Relaxed crystal structures

GaAlSbAs (R3m), relaxed in r2SCAN+rVV10:
{"group": "R3m", "cell": {"a": 4.178, "c": 20.489}, "sites": [["Ga", "3a", 0, 0, 0], ["Al", "3a", 0, 0, 0.4901], ["Sb", "3a", 0, 0, 0.8712], ["As", "3a", 0, 0, 0.3704]]}

SbAs (P213), relaxed in r2SCAN+rVV10:
{"group": "P2_13", "cell": {"a": 6.083}, "sites": [["Sb", "4a", 0.0269, 0.0269, 0.0269], ["As", "4a", 0.537, 0.537, 0.537]]}

Ga4SbAs3 (P3m1), relaxed in r2SCAN+rVV10:
{"group": "P3m1", "cell": {"a": 4.06, "c": 13.422}, "sites": [["Ga", "1b", "1/3", "2/3", 0], ["Sb", "1b", "1/3", "2/3", 0.1968], ["Ga", "1c", "2/3", "1/3", 0.2727], ["As", "1c", "2/3", "1/3", 0.4549], ["Ga", "1b", "1/3", "2/3", 0.5143], ["As", "1b", "1/3", "2/3", 0.6976], ["Ga", "1c", "2/3", "1/3", 0.7572], ["As", "1c", "2/3", "1/3", 0.9407]]}

Ga3AlSbAs3 (P3m1), relaxed in r2SCAN+rVV10:
{"group": "P3m1", "cell": {"a": 4.063, "c": 13.438}, "sites": [["Al", "1b", "1/3", "2/3", 0], ["Sb", "1b", "1/3", "2/3", 0.1981], ["Ga", "1c", "2/3", "1/3", 0.2744], ["As", "1c", "2/3", "1/3", 0.4564], ["Ga", "1b", "1/3", "2/3", 0.5155], ["As", "1b", "1/3", "2/3", 0.6987], ["Ga", "1c", "2/3", "1/3", 0.7584], ["As", "1c", "2/3", "1/3", 0.9418]]}

Ga4Al2SbAs5 (P3m1), relaxed in r2SCAN+rVV10:
{"group": "P3m1", "cell": {"a": 4.038, "c": 20.002}, "sites": [["Al", "1b", "1/3", "2/3", 0], ["Sb", "1b", "1/3", "2/3", 0.1329], ["Ga", "1c", "2/3", "1/3", 0.1847], ["As", "1c", "2/3", "1/3", 0.3068], ["Ga", "1b", "1/3", "2/3", 0.347], ["As", "1b", "1/3", "2/3", 0.4699], ["Ga", "1c", "2/3", "1/3", 0.5102], ["As", "1c", "2/3", "1/3", 0.6332], ["Ga", "1b", "1/3", "2/3", 0.6737], ["As", "1b", "1/3", "2/3", 0.7967], ["Al", "1c", "2/3", "1/3", 0.8367], ["As", "1c", "2/3", "1/3", 0.96]]}
